Relaxed crystal structures

Ca5CuO6 (C2/m), relaxed in r2SCAN+U:
{"group": "C2/m", "cell": {"a": 5.714, "b": 10.104, "c": 5.705, "beta": 107.72}, "sites": [["Ca", "2a", 0, 0, 0], ["Ca", "4g", 0, 0.3359, 0], ["Ca", "4h", 0, 0.1696, 0.5], ["Cu", "2d", 0, 0.5, 0.5], ["O", "4i", 0.2743, 0, 0.7229], ["O", "8j", 0.2435, 0.1659, 0.2433]]}

CuTiO3 (P-1), relaxed in r2SCAN+U:
{"group": "P-1", "cell": {"a": 4.914, "b": 5.109, "c": 5.278, "alpha": 65.09, "beta": 88.33, "gamma": 63.19}, "sites": [["Cu", "2i", 0.1427, 0.2102, 0.4454], ["Ti", "2i", 0.3539, 0.7913, 0.0546], ["O", "2i", 0.047, 0.9989, 0.2479], ["O", "2i", 0.3076, 0.245, 0.7609], ["O", "2i", 0.3942, 0.372, 0.2083]]}

CuNbO3 (C2/m), relaxed in r2SCAN+U:
{"group": "C2/m", "cell": {"a": 9.532, "b": 8.525, "c": 6.771, "beta": 91}, "sites": [["Cu", "4g", 0, 0.1557, 0], ["Cu", "4i", 0.2201, 0, 0.2067], ["Nb", "4h", 0, 0.2012, 0.5], ["Nb", "4i", 0.2529, 0, 0.7302], ["O", "4i", 0.1283, 0, 0.4441], ["O", "4i", 0.3181, 0, 0.9795], ["O", "8j", 0.097, 0.1635, 0.7602], ["O", "8j", 0.1304, 0.3378, 0.3907]]}

CuMoO4 (P-1), relaxed in r2SCAN+U:
{"group": "P-1", "cell": {"a": 4.752, "b": 5.879, "c": 4.863, "alpha": 91.2, "beta": 92.71, "gamma": 80.86}, "sites": [["Cu", "2i", 0.4894, 0.6542, 0.2453], ["Mo", "2i", 0.0356, 0.1758, 0.2566], ["O", "2i", 0.2516, 0.3534, 0.4298], ["O", "2i", 0.2111, 0.8784, 0.4267], ["O", "2i", 0.736, 0.3792, 0.0985], ["O", "2i", 0.7816, 0.9083, 0.0463]]}

Cu3TiO4 (C2/m), relaxed in r2SCAN+U:
{"group": "C2/m", "cell": {"a": 11.748, "b": 2.941, "c": 5.719, "beta": 106.21}, "sites": [["Ti", "2a", 0, 0, 0], ["Cu", "2d", 0, 0.5, 0.5], ["Cu", "4i", 0.2357, 0, 0.7907], ["O", "4i", 0.6024, 0, 0.1569], ["O", "4i", 0.072, 0, 0.7203]]}

Cu5TaO6 (P-1), relaxed in r2SCAN+U:
{"group": "P-1", "cell": {"a": 5.232, "b": 5.236, "c": 6.1, "alpha": 72.61, "beta": 95.33, "gamma": 115.04}, "sites": [["Ta", "1a", 0, 0, 0], ["Cu", "2i", 0.6629, 0.3321, 0.0007], ["Cu", "2i", 0.3181, 0.1424, 0.4835], ["Cu", "1g", 0, 0.5, 0.5], ["O", "2i", 0.3207, 0.264, 0.1621], ["O", "2i", 0.708, 0.97, 0.1998], ["O", "2i", 0.0381, 0.643, 0.1883]]}

Cu3HfO4 (C2/m), relaxed in r2SCAN:
{"group": "C2/m", "cell": {"a": 11.911, "b": 3.113, "c": 5.948, "beta": 109.19}, "sites": [["Hf", "2a", 0, 0, 0], ["Cu", "2d", 0, 0.5, 0.5], ["Cu", "4i", 0.2305, 0, 0.7906], ["O", "4i", 0.6104, 0, 0.1642], ["O", "4i", 0.0687, 0, 0.7131]]}

Cu2TiO4 (Imma), relaxed in r2SCAN+U:
{"group": "Imma", "cell": {"a": 5.76, "b": 5.686, "c": 9.205}, "sites": [["Cu", "4a", 0, 0, 0], ["Ti", "4d", 0.25, 0.25, 0.75], ["Cu", "4e", 0, 0.25, 0.4043], ["O", "8h", 0, 0.9785, 0.2583], ["O", "8i", 0.2334, 0.25, 0.97]]}

CuTiO3 (Cc), relaxed in r2SCAN+U:
{"group": "Cc", "cell": {"a": 8.538, "b": 5.23, "c": 5.442, "beta": 122.08}, "sites": [["Cu", "4a", 0, 0.2503, 0], ["Ti", "4a", 0.2017, 0.2424, 0.6283], ["O", "4a", 0.126, 0.4198, 0.8368], ["O", "4a", 0.2497, 0.0806, 0.3034], ["O", "4a", 0.445, 0.3588, 0.7961]]}

CuTiO3 (Imm2), relaxed in r2SCAN+U:
{"group": "Imm2", "cell": {"a": 7.469, "b": 7.334, "c": 7.405}, "sites": [["Cu", "2a", 0, 0, 0.11], ["Cu", "2a", 0, 0, 0.5075], ["Cu", "2b", 0, 0.5, 0.5144], ["Cu", "2b", 0, 0.5, 0.0178], ["Ti", "8e", 0.2627, 0.2546, 0.2713], ["O", "4d", 0, 0.1749, 0.3082], ["O", "4d", 0, 0.1804, 0.6987], ["O", "4c", 0.3079, 0, 0.1954], ["O", "4c", 0.3107, 0, 0.831], ["O", "8e", 0.1788, 0.3027, 0.0121]]}
